Relaxed point defects in K2NbTaO6 (Amm2)

Each is one defect in a periodic cell, named by the atoms that it adds and removes. Nearby atoms may have rearranged, and its site needn't be the most stable one. Unless it was free, the lattice is the bulk crystal's, which may come from another functional.

Ta in place of one O atom (K16Nb8O47Ta9, charge +7), loosely relaxed in r2SCAN:
80
Lattice="-7.9606 5.6756 -5.688 -7.9606 5.6756 5.688 7.9606 5.6756 -5.688" pbc="T T T"
O -0.463 10.337 -10.231
O -2.029 11.463 -8.518
Nb -0.133 11.297 -8.303
O -3.829 7.218 -7.151
O 0.14 9.875 -7.188
O -0.012 7.102 -7.101
O 3.947 7.146 -7.145
O -4.062 9.96 -7.097
O -4.053 12.77 -7.091
Ta -7.381 5.743 -5.656
Nb 0.099 8.403 -5.719
Ta -3.745 8.545 -5.732
O 1.982 8.519 -5.666
Ta 3.956 8.491 -5.739
O -1.919 8.695 -5.714
K -5.932 11.379 -5.699
K -2.06 11.4 -5.681
Ta -3.979 14.106 -5.732
O -5.983 14.448 -5.589
O -6.495 7.695 -5.542
O -0.016 4.308 -4.3
O -0.059 7.13 -4.272
O 3.934 7.123 -4.272
O -7.892 9.922 -4.293
O -4.087 9.933 -4.321
O 0.065 9.962 -4.288
O -7.946 12.835 -4.267
O -3.989 12.757 -4.305
O -3.834 4.243 -4.163
O 3.942 4.247 -4.244
O -3.8 7.16 -4.24
O -6.511 5.888 -3.712
Nb -0.052 11.33 -3.065
Nb 0.099 5.685 -2.983
O 1.982 5.732 -2.879
Ta 3.954 5.65 -2.894
K -10.008 8.532 -2.851
K -5.936 8.474 -2.913
Ta -4.044 11.304 -2.906
O -1.999 11.29 -2.879
O -9.923 11.385 -2.91
O -5.994 11.402 -2.87
K -9.982 14.185 -2.94
K -5.899 14.197 -2.902
Ta -3.748 5.662 -2.841
K -1.981 8.556 -2.833
K 2.036 8.558 -2.832
Nb -7.979 11.33 -2.809
O -1.921 5.689 -2.702
O 0.125 4.233 -1.515
O -7.905 7.116 -1.478
O -4.092 7.072 -1.452
O -11.803 9.864 -1.536
O -7.963 9.934 -1.452
O -4.065 9.901 -1.493
O -4.055 4.306 -1.427
O 0.066 7.105 -1.43
O 0.23 10.092 -1.313
O -0.473 1.182 -1.037
Nb -0.129 3.111 -0.098
Ta -4.025 8.465 -0.059
O -2.003 8.518 -0.102
K -12.886 11.321 -0.053
K -9.883 11.311 -0.067
K -5.923 11.317 -0.063
K -2.474 11.295 -0.082
K -5.93 5.692 0
K -2.055 5.714 0.022
Nb -0.039 8.325 -0.044
O -9.93 8.484 -0.003
O -5.999 8.522 0.01
Nb -7.966 8.56 -0.024
O -2.026 2.889 0.088
O -4.051 4.306 1.392
O -3.988 7.095 1.37
O -7.945 7.157 1.482
Ta -3.988 5.645 2.748
K -9.984 8.45 2.812
K -5.899 8.489 2.83
O -5.975 5.812 3.06

Ta in place of one O atom (K16Nb8O47Ta9, charge -1), loosely relaxed in r2SCAN:
80
Lattice="-7.9606 5.6756 -5.688 -7.9606 5.6756 5.688 7.9606 5.6756 -5.688" pbc="T T T"
Nb -0.016 11.352 -8.578
O -2.025 11.293 -8.529
O -3.951 12.755 -7.151
O -4.026 9.94 -7.14
O -0.019 9.903 -7.117
O -5.917 8.542 -5.809
Ta -3.89 8.554 -5.779
O -5.932 14.134 -5.763
K 1.988 5.693 -5.698
Nb 0.067 8.507 -5.729
O 2.029 8.513 -5.724
K -5.969 11.348 -5.717
K -1.945 11.349 -5.722
O -2.015 8.415 -5.627
O -8.156 7.087 -4.291
Ta -5.985 7.107 -4.323
O 0.046 7.095 -4.307
O 3.998 7.092 -4.306
O -7.906 9.938 -4.271
O -3.958 9.929 -4.288
O 0.001 9.932 -4.319
O -7.946 12.771 -4.302
O -3.967 12.77 -4.304
O -7.909 15.603 -4.33
O -2.019 5.763 -2.987
Nb 0.057 5.676 -2.855
O 2.024 5.673 -2.888
Ta 4.011 5.699 -2.872
K -9.937 8.527 -2.857
K -1.954 8.532 -2.862
K 1.99 8.494 -2.898
Nb -0.008 11.344 -2.879
O -9.949 11.351 -2.908
Nb -7.961 11.363 -2.887
O -5.93 11.399 -2.854
Ta -3.96 11.366 -2.877
O -1.997 11.373 -2.897
K -9.905 14.186 -2.876
K -5.969 14.194 -2.877
O -5.924 5.673 -2.825
Ta -3.897 5.655 -2.809
K -5.99 8.854 -2.506
O -4.023 4.245 -1.482
O -0.018 4.285 -1.492
O -7.926 7.135 -1.457
O -3.939 7.11 -1.464
O -0.009 7.072 -1.468
O -11.902 9.903 -1.497
O -0.019 9.894 -1.515
O -11.899 12.755 -1.469
O -7.96 12.79 -1.452
O -3.948 12.784 -1.462
O -7.984 9.97 -1.404
O -3.94 9.961 -1.43
K -13.945 10.996 -0.403
O -2.023 2.881 -0.072
K -9.915 11.331 -0.052
Ta -3.939 2.823 -0.024
Nb 0.002 2.832 -0.01
K -5.98 5.679 -0.03
K -1.946 5.671 -0.031
Ta -11.919 8.502 -0.013
O -9.96 8.489 -0.031
Nb -7.968 8.515 -0.014
O -5.923 8.523 0.012
Ta -3.956 8.527 0.011
O -1.988 8.513 -0.02
Nb 0 8.494 -0.015
K -1.978 11.336 -0.049
O -3.954 4.261 1.36
O -7.952 7.096 1.383
O -3.946 7.094 1.38
O -11.93 9.934 1.36
O -7.96 9.928 1.392
O -3.954 9.931 1.399
O -5.924 5.662 2.754
Ta -3.956 5.668 2.786
K -9.908 8.515 2.816
K -5.979 8.507 2.807
O -7.925 7.044 4.226

Ta in place of one O atom (K16Nb8O47Ta9, charge +4, atomic moments summing to 0.9 μB), loosely relaxed in r2SCAN:
80
Lattice="-7.9606 5.6756 -5.688 -7.9606 5.6756 5.688 7.9606 5.6756 -5.688" pbc="T T T"
O 0.084 10.339 -10.351
O -2.053 11.308 -8.556
Nb -0.213 11.368 -8.221
O 0.112 9.779 -7.251
O -0.035 7.081 -7.082
O -4.136 9.894 -7.135
O -3.968 12.699 -7.147
O -2.029 8.558 -5.768
O -5.929 14.162 -5.783
Ta -3.966 8.47 -5.669
O 1.943 8.483 -5.691
Ta 3.853 8.492 -5.686
K -5.963 11.385 -5.668
Ta -3.917 14.073 -5.683
Nb -7.954 14.175 -5.675
Nb -0.047 8.527 -5.644
K -2.061 11.329 -5.606
O -6.078 8.106 -5.433
Ta -7.152 6.502 -4.907
O -3.866 7.046 -4.361
O -0.028 9.999 -4.371
O -7.982 10.057 -4.353
O -0.039 4.346 -4.329
O -0.067 7.137 -4.267
O 3.965 7.108 -4.318
O -4.036 9.884 -4.318
O -3.956 12.729 -4.329
O -7.951 12.966 -4.242
O -6.086 5.971 -3.292
O -9.919 11.41 -3.003
Ta -3.973 5.672 -2.866
O 1.956 5.74 -2.929
K -9.939 8.489 -2.877
K 2.038 8.507 -2.865
O -5.974 11.39 -2.921
O -1.995 11.372 -2.86
K -10.006 14.178 -2.872
K -5.944 14.19 -2.919
O -2.03 5.639 -2.829
Ta 3.859 5.632 -2.825
Nb -0.043 5.773 -2.845
K -2.05 8.531 -2.841
Ta -3.984 11.337 -2.813
Nb 0.026 11.256 -2.813
K -5.964 8.632 -2.737
Nb -7.939 11.384 -2.701
O 0.158 4.182 -1.617
O -11.743 9.827 -1.649
O 0.038 9.812 -1.615
O -4.147 4.287 -1.522
O -4.04 7.092 -1.509
O -7.977 9.942 -1.481
O -4.011 9.948 -1.466
O -11.917 12.749 -1.511
O -4.019 12.781 -1.485
O -0.028 7.052 -1.405
O -7.982 7.072 -1.344
O 0.052 1.108 -1.029
K -13.342 10.948 -0.419
O -2.066 2.896 -0.118
O -1.995 8.571 -0.058
Nb -0.23 3.187 -0.046
K -5.961 5.708 0.018
K -2.074 5.784 -0.044
O -9.932 8.47 -0.046
O -5.979 8.529 -0.034
Ta -3.999 8.513 0.01
K -9.961 11.315 -0.038
K -5.978 11.346 -0.005
K -2.202 11.331 -0.034
Nb -7.955 8.553 0.18
O -3.986 4.277 1.289
O -3.973 7.096 1.326
O -11.918 9.882 1.364
O -4.018 9.917 1.394
O -7.962 7.189 1.526
Ta -3.884 5.647 2.756
O -5.951 5.673 2.767
K -10.018 8.5 2.823
K -5.936 8.435 2.85

Ta in place of one O atom (K16Nb8O47Ta9, charge +6, atomic moments summing to 0.7 μB), loosely relaxed in r2SCAN:
80
Lattice="-7.9606 5.6756 -5.688 -7.9606 5.6756 5.688 7.9606 5.6756 -5.688" pbc="T T T"
O -0.313 10.15 -10.14
O -2.037 11.421 -8.558
Nb -0.139 11.324 -8.278
O -3.88 7.184 -7.171
O -0.019 7.126 -7.104
O -4.087 9.941 -7.12
O 0.107 9.889 -7.145
O -4.013 12.743 -7.123
Nb 0.082 8.44 -5.69
Ta -3.797 8.507 -5.715
O 1.971 8.515 -5.663
Ta 3.952 8.482 -5.723
O -1.964 8.646 -5.717
K -5.937 11.402 -5.683
K -2.035 11.369 -5.65
Ta -3.942 14.083 -5.698
O -5.948 14.301 -5.667
Ta -7.464 5.917 -5.489
O -6.46 7.767 -5.49
O -0.019 4.305 -4.284
O -3.856 7.115 -4.291
O -0.078 7.104 -4.299
O 3.942 7.117 -4.299
O -4.1 9.91 -4.332
O -7.921 9.952 -4.294
O -3.962 12.74 -4.32
O -7.955 12.856 -4.286
O -3.873 4.213 -4.218
O 0.026 9.924 -4.23
O -6.469 5.921 -3.635
Nb 0 11.338 -2.987
Ta 3.954 5.646 -2.857
O 1.977 5.741 -2.908
Nb 0.085 5.761 -2.915
K -9.968 8.513 -2.861
K -5.955 8.496 -2.874
Ta -4.001 11.293 -2.87
O -2.016 11.279 -2.879
O -9.917 11.405 -2.939
O -5.996 11.415 -2.893
K -9.977 14.183 -2.915
K -5.923 14.197 -2.907
Ta -3.797 5.658 -2.848
O -1.961 5.666 -2.754
K -2.011 8.544 -2.839
K 2.051 8.569 -2.817
Nb -7.946 11.344 -2.769
O -11.776 9.859 -1.582
O -4.09 4.289 -1.468
O 0.125 4.271 -1.511
O -7.932 7.119 -1.453
O -4.087 7.063 -1.488
O 0.028 7.155 -1.474
O -4.061 9.916 -1.492
O -4.013 12.796 -1.467
O -7.964 9.952 -1.445
O -0.34 1.287 -1.206
O 0.199 10.204 -1.212
Nb -0.138 3.134 -0.089
O -2.015 8.523 -0.133
K -13.002 11.233 -0.134
K -9.904 11.315 -0.054
K -2.386 11.295 -0.068
O -2.034 2.887 0.031
K -5.933 5.699 0.019
K -2.038 5.741 -0.005
Nb -0.009 8.408 0
O -9.923 8.474 -0.025
O -5.997 8.509 -0.014
Ta -3.999 8.472 -0.022
K -5.927 11.325 -0.042
Nb -7.949 8.59 0.059
O -4.01 4.293 1.348
O -3.97 7.095 1.344
O -4.017 9.915 1.413
O -7.957 7.138 1.486
Ta -3.931 5.625 2.747
K -9.983 8.462 2.822
K -5.916 8.475 2.836
O -5.95 5.76 2.908

Ta in place of one K atom (K15Nb8O48Ta9, charge +4), loosely relaxed in r2SCAN:
80
Lattice="-7.9606 5.6756 -5.688 -7.9606 5.6756 5.688 7.9606 5.6756 -5.688" pbc="T T T"
O 0.261 9.94 -9.941
O -1.992 11.415 -8.686
Nb -0.131 11.323 -8.354
O -3.905 9.96 -7.173
O -0.088 9.972 -7.108
O -4.041 12.788 -7.142
O -5.958 8.67 -5.936
O 1.996 8.511 -5.754
O -2.038 8.418 -5.682
Nb -7.904 8.492 -5.678
Ta -4.032 8.472 -5.683
K -5.96 11.315 -5.656
Ta -3.929 14.096 -5.737
O -5.962 14.591 -5.671
Ta 3.986 8.465 -5.61
K -2.03 11.288 -5.605
Nb -0.012 8.474 -5.536
Ta -6.08 5.158 -4.93
O -7.423 6.741 -4.711
O -4.424 6.886 -4.523
O -7.907 12.771 -4.375
O 0.022 7.041 -4.308
O 3.95 7.082 -4.29
O -7.943 9.759 -4.278
O -3.988 9.826 -4.297
O -4.018 12.806 -4.333
O -0.009 9.863 -4.247
O -5.981 5.494 -2.989
O -2.026 5.731 -2.989
O -9.944 11.342 -2.952
O 1.991 5.653 -2.867
K -5.966 8.519 -2.86
K -2.004 8.539 -2.858
K -9.983 8.554 -2.857
K 2.01 8.552 -2.857
O -5.955 11.314 -2.92
O -1.98 11.301 -2.888
Nb 0.034 5.588 -2.837
Ta 3.941 5.614 -2.841
Ta -3.983 11.316 -2.78
Ta -11.953 11.352 -2.805
K -9.943 14.14 -2.834
Ta -3.891 5.677 -2.735
Nb -7.969 11.33 -2.729
K -5.961 14.051 -2.737
O -7.938 7.156 -1.563
O -3.934 4.26 -1.504
O -4.005 7.122 -1.519
O 0.048 7.185 -1.511
O -7.979 9.928 -1.451
O -3.976 9.92 -1.46
O -11.961 9.97 -1.473
O -3.973 12.733 -1.47
O -11.932 12.793 -1.546
O -7.967 12.755 -1.484
O -0.077 4.327 -1.436
O 0.223 10.21 -1.199
O -1.957 2.727 -0.009
K -5.961 5.631 0.014
K -1.985 5.612 0.044
Nb -0.075 8.379 -0.038
O -5.963 8.533 -0.045
Ta -4.013 8.52 0.042
O -10 8.585 -0.01
O -1.964 8.608 -0.049
K -9.991 11.348 -0.034
K -5.967 11.356 -0.024
K -1.988 11.355 -0.026
Nb -7.939 8.494 0.068
O -3.961 4.23 1.345
O -7.984 7.06 1.265
O -3.941 7.108 1.305
O -12.214 10.058 1.289
O -7.963 9.912 1.414
O -3.986 9.939 1.39
O -5.948 5.702 2.689
K -9.991 8.476 2.839
K -5.937 8.479 2.8
Nb -7.927 5.711 2.962
O -7.973 7.25 4.022

Nb in place of one O atom (K16Nb9O47Ta8, charge +3), loosely relaxed in r2SCAN:
80
Lattice="-7.9606 5.6756 -5.688 -7.9606 5.6756 5.688 7.9606 5.6756 -5.688" pbc="T T T"
O -1.995 11.246 -8.752
Nb 0.168 11.171 -8.545
Ta -3.947 11.36 -8.472
O -3.999 7.162 -7.179
O -3.937 9.955 -7.153
O -3.922 12.783 -7.161
O -0.07 9.937 -7.081
O -5.968 14.145 -5.755
K -2.009 5.703 -5.669
O -5.899 8.497 -5.705
O -1.958 8.455 -5.75
O 2.044 8.45 -5.706
K -5.916 11.357 -5.711
K -1.983 11.385 -5.721
Nb -7.98 14.114 -5.652
Ta -3.879 8.532 -5.644
Nb 0.05 8.536 -5.631
Ta -4.038 14.202 -5.577
O -0.007 7.043 -4.356
O -7.949 12.676 -4.383
O -7.907 15.596 -4.391
O -3.94 7.09 -4.306
O 4.285 7.138 -4.265
O -3.928 9.933 -4.341
O 0.032 9.892 -4.316
O -4.018 12.772 -4.298
O -8.235 9.3 -4.132
Nb -9.377 7.465 -3.954
O -5.997 11.258 -3
O -1.962 5.65 -2.937
O -5.906 5.69 -2.908
O 2.04 5.698 -2.934
K -5.934 8.514 -2.867
K -1.992 8.521 -2.854
O -9.957 11.445 -2.908
O -1.995 11.36 -2.934
K -9.959 14.194 -2.872
Ta -3.883 5.719 -2.827
Nb 0.05 5.767 -2.837
K 2.059 8.54 -2.84
Ta -4.011 11.345 -2.818
Nb -0.018 11.296 -2.83
K -5.928 14.153 -2.831
Nb -7.972 11.387 -2.729
K -10.193 9.052 -2.317
O -8.229 7.27 -2.131
O -3.937 7.064 -1.471
O 0.032 7.128 -1.527
O -3.985 9.906 -1.507
O 0.019 9.919 -1.525
O -4.032 12.717 -1.477
O -7.897 12.799 -1.522
O -3.942 4.25 -1.444
O -0.081 4.371 -1.421
O -7.971 10.014 -1.39
O -12.079 10.078 -1.371
O -1.992 2.662 -0.155
Nb 0.176 2.874 -0.218
O -5.988 8.44 -0.162
K -2.025 11.145 -0.214
O -1.99 8.484 -0.076
Ta -3.949 2.912 -0.001
K -5.927 5.675 -0.016
K -1.992 5.658 0.023
Ta -4.015 8.517 0.019
K -13.916 11.349 -0.021
K -5.923 11.352 -0.008
O -9.967 8.525 0.052
Nb -7.969 8.565 0.112
O -7.947 7.022 1.231
O -4.027 9.922 1.327
O -3.93 4.249 1.387
O -4.001 7.116 1.365
O -11.967 9.913 1.427
O -7.892 9.866 1.432
O -5.968 5.709 2.713
K -9.961 8.493 2.834
K -5.92 8.542 2.797
Ta -4.045 5.771 2.887
O -7.892 7.046 4.2

Nb in place of one O atom (K16Nb9O47Ta8, charge +5), loosely relaxed in r2SCAN:
80
Lattice="-7.9606 5.6756 -5.688 -7.9606 5.6756 5.688 7.9606 5.6756 -5.688" pbc="T T T"
O -1.975 11.308 -8.917
Nb 0.176 11.134 -8.537
Ta -4.015 11.325 -8.477
O -3.998 7.163 -7.173
O 0.087 7.179 -7.192
O -3.911 9.953 -7.162
O -3.865 12.781 -7.2
O -0.053 9.961 -7.095
O -5.96 14.14 -5.764
K -2.016 5.71 -5.66
O -5.925 8.498 -5.686
O -1.953 8.468 -5.738
O 2.034 8.471 -5.687
K -5.904 11.375 -5.701
K -1.987 11.408 -5.708
Ta -3.884 8.52 -5.64
Nb 0.014 8.544 -5.603
Nb -7.974 14.108 -5.647
Ta -4.03 14.202 -5.584
O -3.942 9.925 -4.352
O -7.939 12.689 -4.377
O -7.904 15.593 -4.369
O -0.001 7.046 -4.35
O -3.939 7.087 -4.307
O 4.235 7.125 -4.288
O 0.035 9.903 -4.321
O -4.007 12.768 -4.313
O 0.093 4.207 -4.202
O -8.307 9.16 -4.171
Nb -9.602 7.464 -3.942
O -5.997 11.271 -3.012
O -5.927 5.704 -2.898
O -1.953 5.652 -2.922
O 2.035 5.714 -2.912
K -5.969 8.523 -2.859
O -1.992 11.354 -2.943
O -9.932 11.472 -2.9
K -5.909 14.143 -2.865
K -9.973 14.193 -2.89
Ta -3.882 5.723 -2.84
Nb 0.024 5.801 -2.848
K -2.006 8.539 -2.837
K 2.08 8.554 -2.829
Ta -4.006 11.339 -2.828
Nb -0.01 11.296 -2.822
Nb -7.946 11.444 -2.688
O -8.293 7.229 -2.252
K -10.084 9.148 -2.217
O -3.945 7.051 -1.478
O 0.03 7.125 -1.521
O -3.999 9.903 -1.515
O 0.029 9.925 -1.525
O -4.038 12.729 -1.487
O -3.91 4.238 -1.447
O -0.046 4.365 -1.382
O -7.924 10.044 -1.372
O -12.065 10.075 -1.376
Nb 0.179 2.889 -0.258
K -2.032 11.099 -0.262
O -5.987 8.435 -0.157
O -1.969 2.487 -0.084
O -1.986 8.472 -0.077
Ta -4.028 2.913 -0.047
K -5.916 5.692 0.003
K -1.996 5.669 0.04
Ta -4.011 8.509 0.013
K -13.912 11.338 -0.032
K -5.903 11.35 -0.008
O -9.943 8.535 0.087
Nb -7.947 8.592 0.17
O -7.932 7.033 1.246
O -4.032 9.912 1.34
O -3.876 4.211 1.382
O -3.995 7.106 1.358
O -11.972 9.917 1.429
O -5.958 5.698 2.715
K -9.973 8.476 2.834
K -5.901 8.512 2.787
Ta -4.034 5.766 2.884
O -7.901 7.076 4.19

Nb in place of one O atom (K16Nb9O47Ta8, charge +7), loosely relaxed in r2SCAN:
80
Lattice="-7.9606 5.6756 -5.688 -7.9606 5.6756 5.688 7.9606 5.6756 -5.688" pbc="T T T"
O -1.975 11.35 -9.18
Nb 0.093 11.144 -8.52
O -3.494 12.887 -7.689
O -4.011 7.171 -7.176
O 0.141 7.274 -7.172
O -3.909 9.975 -7.134
O -0.076 10.017 -7.081
Ta 3.884 8.489 -5.869
O -5.906 14.126 -5.815
O -5.982 8.513 -5.653
O -1.978 8.479 -5.724
O 2.024 8.574 -5.676
K -5.926 11.392 -5.714
K -1.988 11.46 -5.725
Nb -7.96 14.133 -5.656
K -1.997 5.762 -5.61
Ta -3.936 8.537 -5.622
Nb -0.033 8.564 -5.57
O 4.042 6.898 -4.513
O -3.976 12.742 -4.41
O -7.891 15.666 -4.399
O -3.967 7.086 -4.307
O 0.03 7.076 -4.321
O -3.955 9.923 -4.349
O 0.02 9.94 -4.319
O -7.905 12.756 -4.35
O -4.03 4.238 -4.231
O -8.459 9 -4.164
O 0.144 4.231 -4.132
Nb -10.103 7.622 -3.777
O -5.98 11.299 -3.051
O -1.975 11.353 -2.953
Ta 3.889 5.523 -2.891
O -5.984 5.745 -2.883
O -1.977 5.67 -2.911
Ta -4 11.31 -2.873
O -9.884 11.546 -2.88
K -9.965 14.205 -2.899
K -5.927 14.188 -2.916
O 2.025 5.716 -2.819
Ta -3.939 5.752 -2.827
Nb -0.028 5.828 -2.827
K -6.042 8.543 -2.842
K -2.012 8.549 -2.827
K 2.13 8.535 -2.849
Nb 0.001 11.29 -2.811
Ta -11.951 11.467 -2.745
Nb -7.893 11.54 -2.647
O -8.457 7.221 -2.341
K -9.858 9.325 -2.039
O -4.061 12.77 -1.583
O -3.96 7.065 -1.485
O 0.024 7.125 -1.49
O -4.021 9.906 -1.525
O 0.056 9.911 -1.53
O -3.911 4.273 -1.412
O -0.077 4.366 -1.337
O -11.993 10.08 -1.347
O -7.797 10.151 -1.303
Nb 0.098 2.9 -0.252
K -2.04 11.041 -0.324
O -5.974 8.406 -0.145
O -1.978 8.449 -0.071
O -1.974 2.225 -0.042
K -5.944 5.685 0.009
Ta -4.003 8.454 -0.006
K -13.902 11.339 -0.034
K -5.902 11.346 -0.002
K -1.995 5.652 0.085
Ta -11.957 8.603 0.128
O -9.9 8.559 0.172
Nb -7.905 8.623 0.249
O -3.974 7.017 1.328
O -7.89 7.068 1.319
O -4.05 9.82 1.372
O -3.484 3.726 1.503
O -5.893 5.627 2.707
K -9.969 8.469 2.846
K -5.922 8.461 2.827
O -7.885 7.039 4.263

Nb in place of one O atom (K16Nb9O47Ta8, charge -1), loosely relaxed in r2SCAN:
80
Lattice="-7.9606 5.6756 -5.688 -7.9606 5.6756 5.688 7.9606 5.6756 -5.688" pbc="T T T"
O -1.961 11.525 -8.847
Nb 0.188 11.142 -8.608
Ta -3.958 11.391 -8.543
O -4.026 7.167 -7.168
O -3.854 9.975 -7.169
O -0.155 9.97 -7.066
O -3.964 12.799 -7.145
O 2.042 8.538 -5.793
K -1.983 11.394 -5.761
K -1.988 5.704 -5.696
O -1.986 8.447 -5.725
O -5.884 8.55 -5.748
Ta -3.894 8.541 -5.685
Nb 0.04 8.468 -5.734
K -5.952 11.336 -5.74
O -5.971 14.109 -5.686
Ta -4.047 14.213 -5.617
O -7.966 12.609 -4.387
O 0.034 7.033 -4.348
O -3.965 7.082 -4.311
O 3.911 7.122 -4.286
O -3.94 9.936 -4.32
O 0.026 9.858 -4.299
O -4.004 12.757 -4.282
O -7.894 15.458 -4.292
O -3.999 4.227 -4.234
O -8.106 9.559 -3.969
Nb -8.893 7.629 -3.782
Nb -0.017 11.326 -3.017
O -5.877 5.635 -2.879
Nb 0.05 5.631 -2.914
O 2.052 5.637 -2.872
O -1.98 5.684 -2.941
K -5.854 8.515 -2.867
K -1.959 8.501 -2.895
K 1.983 8.52 -2.874
O -5.953 11.282 -2.9
O -2.007 11.337 -2.905
O -10.028 11.444 -2.852
Nb -7.973 11.357 -2.894
K -5.949 14.122 -2.861
K -9.933 14.19 -2.904
Ta -3.878 5.692 -2.838
Ta -3.99 11.365 -2.849
K -10.347 9.016 -2.39
O -8.035 7.237 -1.753
O -3.948 7.075 -1.453
O 0.013 7.098 -1.512
O -3.961 9.91 -1.477
O 0.016 9.896 -1.453
O -3.974 12.748 -1.457
O -7.926 12.772 -1.517
O -3.864 4.246 -1.422
O -0.12 4.346 -1.403
O -8.028 10.024 -1.356
O -12.127 10.061 -1.321
Nb 0.168 2.747 -0.25
K -1.995 11.224 -0.179
K -5.961 5.675 -0.06
Nb -7.987 8.548 -0.089
O -5.958 8.496 -0.092
Nb -0.023 8.466 -0.143
Ta -3.966 2.858 0.023
K -1.985 5.645 0.003
O -10.008 8.528 0.038
Ta -3.997 8.539 -0.02
O -2.014 8.469 -0.027
K -13.949 11.344 -0.037
K -5.964 11.346 -0.044
O -1.967 2.619 0.097
O -7.971 7.01 1.241
O -3.976 4.264 1.414
O -4.028 7.114 1.38
O -7.927 9.837 1.436
O -3.971 9.937 1.365
K -5.955 8.538 2.748
O -5.979 5.688 2.754
Ta -4.045 5.792 2.84
K -9.933 8.493 2.81
O -7.896 7.07 4.105

Nb in place of one O atom (K16Nb9O47Ta8, charge +4, atomic moments summing to 0.9 μB), loosely relaxed in r2SCAN:
80
Lattice="-7.9606 5.6756 -5.688 -7.9606 5.6756 5.688 7.9606 5.6756 -5.688" pbc="T T T"
O -1.983 11.278 -8.822
Nb 0.175 11.137 -8.523
Ta -3.968 11.35 -8.473
O -3.999 7.166 -7.176
O -3.923 9.957 -7.161
O -3.906 12.78 -7.172
O -0.049 9.943 -7.081
O -5.966 14.145 -5.756
K -2.013 5.702 -5.667
O 2.038 8.45 -5.697
O -5.91 8.503 -5.701
O -1.952 8.463 -5.747
K -5.907 11.366 -5.705
K -1.985 11.395 -5.716
Ta -3.872 8.528 -5.643
Nb 0.043 8.527 -5.608
Nb -7.979 14.11 -5.649
Ta -4.037 14.203 -5.577
O -0.008 7.039 -4.352
O -7.946 12.679 -4.382
O -7.906 15.589 -4.368
O -3.941 7.09 -4.308
O 4.279 7.141 -4.273
O -3.933 9.929 -4.347
O 0.036 9.89 -4.315
O -4.014 12.771 -4.302
O -8.257 9.248 -4.151
Nb -9.463 7.467 -3.964
O -5.999 11.262 -3.003
O -5.92 5.694 -2.9
O -1.957 5.655 -2.929
O 2.041 5.711 -2.934
K -5.947 8.517 -2.865
O -1.994 11.357 -2.938
O -9.95 11.451 -2.906
K -9.966 14.193 -2.88
Ta -3.876 5.721 -2.832
Nb 0.047 5.779 -2.839
K -1.997 8.529 -2.844
K 2.071 8.55 -2.83
Ta -4.012 11.343 -2.821
Nb -0.017 11.298 -2.825
K -5.918 14.14 -2.844
Nb -7.966 11.407 -2.712
K -10.166 9.082 -2.285
O -8.248 7.248 -2.194
O -3.941 7.058 -1.474
O 0.034 7.125 -1.525
O -3.99 9.903 -1.512
O 0.021 9.924 -1.52
O -4.035 12.72 -1.481
O -7.893 12.817 -1.513
O -3.933 4.245 -1.445
O -0.063 4.365 -1.41
O -7.96 10.017 -1.388
O -12.076 10.081 -1.369
Nb 0.185 2.886 -0.24
O -5.989 8.439 -0.16
K -2.036 11.129 -0.237
O -1.988 2.611 -0.129
O -1.988 8.481 -0.075
Ta -3.979 2.918 -0.019
K -5.921 5.685 -0.004
K -1.995 5.66 0.031
Ta -4.015 8.515 0.017
K -13.919 11.346 -0.022
K -5.915 11.346 -0.013
O -9.959 8.527 0.061
Nb -7.962 8.577 0.135
O -7.943 7.025 1.235
O -4.028 9.92 1.331
O -3.921 4.24 1.382
O -3.999 7.114 1.364
O -11.969 9.916 1.431
O -7.885 9.874 1.453
O -5.966 5.708 2.717
K -9.967 8.486 2.834
K -5.911 8.531 2.787
Ta -4.044 5.771 2.888
O -7.898 7.064 4.192

Nb in place of one O atom (K16Nb9O47Ta8, charge +6, atomic moments summing to 0.8 μB), loosely relaxed in r2SCAN:
80
Lattice="-7.9606 5.6756 -5.688 -7.9606 5.6756 5.688 7.9606 5.6756 -5.688" pbc="T T T"
O -1.976 11.269 -8.986
Nb 0.17 11.076 -8.511
Ta -4.038 11.293 -8.462
O -3.987 7.154 -7.167
O 0.096 7.199 -7.173
O -3.905 9.937 -7.154
O -3.831 12.769 -7.208
O -0.029 9.962 -7.065
O -5.953 14.146 -5.763
K -2.022 5.712 -5.661
K 2.065 5.68 -5.689
O -5.936 8.512 -5.697
O -1.949 8.473 -5.725
O 2.03 8.495 -5.685
K -5.899 11.39 -5.697
K -1.988 11.413 -5.69
Nb -7.966 14.107 -5.658
Ta -3.898 8.519 -5.638
Nb -0.002 8.538 -5.578
Ta -4.017 14.203 -5.591
O -3.948 9.923 -4.352
O -7.935 12.72 -4.361
O -7.901 15.644 -4.389
O 0.029 7.049 -4.345
O -3.95 7.088 -4.305
O 4.229 7.154 -4.256
O 0.032 9.908 -4.306
O -4.001 12.771 -4.314
O 0.104 4.222 -4.173
O -8.324 9.038 -4.195
Nb -9.702 7.435 -3.963
O -6.002 11.277 -3.019
O -5.936 5.695 -2.885
O -1.948 5.668 -2.916
O 2.033 5.717 -2.888
Nb 0.003 5.823 -2.854
K -5.981 8.528 -2.854
O -1.992 11.359 -2.937
O -9.916 11.47 -2.905
K -5.899 14.14 -2.881
K -9.981 14.179 -2.896
Ta -3.899 5.733 -2.849
K -2.02 8.549 -2.83
K 2.093 8.554 -2.828
Ta -4.005 11.338 -2.833
Nb -0.002 11.293 -2.824
Ta -11.983 11.435 -2.806
Nb -7.935 11.47 -2.664
O -8.319 7.194 -2.363
K -10.046 9.15 -2.215
O -3.906 4.246 -1.459
O -3.952 7.052 -1.478
O 0.029 7.141 -1.514
O -4.012 9.902 -1.518
O 0.032 9.93 -1.52
O -4.051 12.731 -1.48
O -0.026 4.401 -1.371
O -7.911 10.05 -1.365
O -12.049 10.063 -1.385
Nb 0.173 2.924 -0.308
K -2.045 11.065 -0.302
O -5.993 8.431 -0.153
O -1.972 2.43 -0.114
Ta -4.046 2.935 -0.083
O -1.987 8.475 -0.07
K -5.918 5.7 0.015
K -2.003 5.692 0.042
Ta -4.01 8.506 0.012
K -13.892 11.334 -0.039
O -9.928 8.537 0.087
Nb -7.936 8.613 0.199
O -7.928 7.049 1.275
O -4.046 9.919 1.342
O -3.851 4.207 1.372
O -3.994 7.108 1.361
O -11.961 9.923 1.423
O -5.953 5.697 2.727
K -9.983 8.473 2.823
K -5.892 8.496 2.787
O -7.902 7.058 4.244
